Relaxed structures: Ag2CdSe4

In Ag2CdSe4, every Cd atom was replaced by Zn or Hg. Each began in the structure of Ag2CdSe4, and the atoms and the lattice relaxed within its symmetry.

Ag2CdSe4 (I41/a), relaxed in rMS-RPBEl (VASP):
{"group": "I4_1/a", "origin": 2, "cell": {"a": 7.258, "c": 12.569}, "sites": [["Ag", "8d", 0, 0, 0.5], ["Cd", "4a", 0, 0.25, 0.125], ["Se", "16f", 0.1652, 0.0579, 0.3251]]}

Ag2CdSe4 (I41/a), relaxed in r2SCAN+SOC (our DFT code):
{"group": "I4_1/a", "origin": 2, "cell": {"a": 7.089, "c": 12.886}, "sites": [["Ag", "8d", 0, 0, 0.5], ["Cd", "4a", 0, 0.25, 0.125], ["Se", "16f", 0.1597, 0.062, 0.3271]]}

Ag2CdSe4 (I41/a), relaxed in HSE06 (our DFT code):
{"group": "I4_1/a", "origin": 2, "cell": {"a": 7.184, "c": 12.586}, "sites": [["Ag", "8d", 0, 0, 0.5], ["Cd", "4a", 0, 0.25, 0.125], ["Se", "16f", 0.1635, 0.0599, 0.3254]]}

Ag2CdSe4 (I41/a), relaxed in HSE12 (our DFT code):
{"group": "I4_1/a", "origin": 2, "cell": {"a": 7.159, "c": 12.601}, "sites": [["Ag", "8d", 0, 0, 0.5], ["Cd", "4a", 0, 0.25, 0.125], ["Se", "16f", 0.163, 0.0595, 0.3258]]}

Ag2CdSe4 (I41/a), relaxed in optB88-vdW (CP2K):
{"group": "I4_1/a", "origin": 2, "cell": {"a": 7.063, "c": 13.399}, "sites": [["Ag", "8d", 0, 0, 0.5], ["Cd", "4a", 0, 0.25, 0.125], ["Se", "16f", 0.1534, 0.0686, 0.3278]]}

Ag2ZnSe4 (I41/a), unstable to distortion according to a learned potential, relaxed in PBEsol (our DFT code):
{"group": "I4_1/a", "origin": 2, "cell": {"a": 6.7, "c": 13.041}, "sites": [["Ag", "8d", 0, 0, 0.5], ["Se", "16f", 0.1703, 0.0784, 0.3307], ["Zn", "4a", 0, 0.25, 0.125]]}

Ag2ZnSe4 (I41/a), unstable to distortion according to a learned potential, relaxed in r2SCAN+SOC (our DFT code):
{"group": "I4_1/a", "origin": 2, "cell": {"a": 6.822, "c": 13.167}, "sites": [["Ag", "8d", 0, 0, 0.5], ["Se", "16f", 0.1764, 0.427, 0.9172], ["Zn", "4a", 0, 0.25, 0.125]]}

Ag2ZnSe4 (I41/a), unstable to distortion according to a learned potential, relaxed in HSE06 (our DFT code):
{"group": "I4_1/a", "origin": 2, "cell": {"a": 6.915, "c": 12.807}, "sites": [["Ag", "8d", 0, 0, 0.5], ["Se", "16f", 0.1783, 0.4293, 0.9193], ["Zn", "4a", 0, 0.25, 0.125]]}

Ag2ZnSe4 (I41/a), unstable to distortion according to a learned potential, relaxed in HSE12 (our DFT code):
{"group": "I4_1/a", "origin": 2, "cell": {"a": 6.905, "c": 12.788}, "sites": [["Ag", "8d", 0, 0, 0.5], ["Se", "16f", 0.1789, 0.4289, 0.9192], ["Zn", "4a", 0, 0.25, 0.125]]}

Ag2HgSe4 (I41/a), relaxed in PBEsol (our DFT code):
{"group": "I4_1/a", "origin": 2, "cell": {"a": 6.379, "c": 15.353}, "sites": [["Ag", "8d", 0, 0, 0.5], ["Hg", "4a", 0, 0.25, 0.125], ["Se", "16f", 0.101, 0.0837, 0.3422]]}

Ag2HgSe4 (I41/a), relaxed in rMS-RPBEl (VASP):
{"group": "I4_1/a", "origin": 2, "cell": {"a": 6.548, "c": 16.52}, "sites": [["Ag", "8d", 0, 0, 0.5], ["Hg", "4a", 0, 0.25, 0.125], ["Se", "16f", 0.1, 0.0914, 0.3561]]}

Ag2HgSe4 (I41/a), relaxed in r2SCAN+SOC (our DFT code):
{"group": "I4_1/a", "origin": 2, "cell": {"a": 6.487, "c": 15.732}, "sites": [["Ag", "8d", 0, 0, 0.5], ["Hg", "4a", 0, 0.25, 0.125], ["Se", "16f", 0.1026, 0.0917, 0.3457]]}

Ag2HgSe4 (I41/a), relaxed in HSE06 (our DFT code):
{"group": "I4_1/a", "origin": 2, "cell": {"a": 6.495, "c": 16.322}, "sites": [["Ag", "8d", 0, 0, 0.5], ["Hg", "4a", 0, 0.25, 0.125], ["Se", "16f", 0.1013, 0.0947, 0.352]]}

Ag2HgSe4 (I41/a), relaxed in HSE12 (our DFT code):
{"group": "I4_1/a", "origin": 2, "cell": {"a": 6.491, "c": 16.293}, "sites": [["Ag", "8d", 0, 0, 0.5], ["Hg", "4a", 0, 0.25, 0.125], ["Se", "16f", 0.102, 0.0962, 0.3517]]}

Ag2HgSe4 (I41/a), relaxed in optB88-vdW (CP2K):
{"group": "I4_1/a", "origin": 2, "cell": {"a": 6.591, "c": 15.752}, "sites": [["Ag", "8d", 0, 0, 0.5], ["Hg", "4a", 0, 0.25, 0.125], ["Se", "16f", 0.1008, 0.0876, 0.3425]]}

Ag2ZnSe4 (I41/a), held on the lattice of Ag2CdSe4, relaxed in r2SCAN (our DFT code):
{"group": "I4_1/a", "origin": 2, "cell": {"a": 7.099, "c": 12.856}, "sites": [["Ag", "8d", 0, 0, 0.5], ["Se", "16f", 0.1814, 0.4394, 0.9172], ["Zn", "4a", 0, 0.25, 0.125]]}

Ag2ZnSe4 (I41/a), held on the lattice of Ag2CdSe4, relaxed in PBEsol (our DFT code):
{"group": "I4_1/a", "origin": 2, "cell": {"a": 6.975, "c": 12.756}, "sites": [["Ag", "8d", 0, 0, 0.5], ["Se", "16f", 0.1777, 0.4337, 0.9191], ["Zn", "4a", 0, 0.25, 0.125]]}

Ag2ZnSe4 (I41/a), held on the lattice of Ag2CdSe4, relaxed in r2SCAN+SOC (our DFT code):
{"group": "I4_1/a", "origin": 2, "cell": {"a": 7.089, "c": 12.886}, "sites": [["Ag", "8d", 0, 0, 0.5], ["Se", "16f", 0.1815, 0.4396, 0.9169], ["Zn", "4a", 0, 0.25, 0.125]]}

Ag2ZnSe4 (I41/a), held on the lattice of Ag2CdSe4, relaxed in HSE06 (our DFT code):
{"group": "I4_1/a", "origin": 2, "cell": {"a": 7.184, "c": 12.586}, "sites": [["Ag", "8d", 0, 0, 0.5], ["Se", "16f", 0.1827, 0.4419, 0.9193], ["Zn", "4a", 0, 0.25, 0.125]]}

Ag2ZnSe4 (I41/a), held on the lattice of Ag2CdSe4, relaxed in HSE12 (our DFT code):
{"group": "I4_1/a", "origin": 2, "cell": {"a": 7.159, "c": 12.6}, "sites": [["Ag", "8d", 0, 0, 0.5], ["Se", "16f", 0.1831, 0.4408, 0.9191], ["Zn", "4a", 0, 0.25, 0.125]]}
